Relaxed crystal structures

Zr5C3Sb2 (R-3m), relaxed in r2SCAN:
{"group": "R-3m", "cell": {"a": 3.431, "c": 50.047}, "sites": [["Zr", "3a", 0, 0, 0], ["Zr", "6c", 0, 0, 0.1911], ["Zr", "6c", 0, 0, 0.2824], ["Sb", "6c", 0, 0, 0.0966], ["C", "3b", 0, 0, 0.5], ["C", "6c", 0, 0, 0.3612]]}

Zr5C3Bi2 (R-3m), relaxed in r2SCAN:
{"group": "R-3m", "cell": {"a": 3.446, "c": 51.407}, "sites": [["Zr", "3a", 0, 0, 0], ["Zr", "6c", 0, 0, 0.19], ["Zr", "6c", 0, 0, 0.2844], ["Bi", "6c", 0, 0, 0.0962], ["C", "3b", 0, 0, 0.5], ["C", "6c", 0, 0, 0.3605]]}
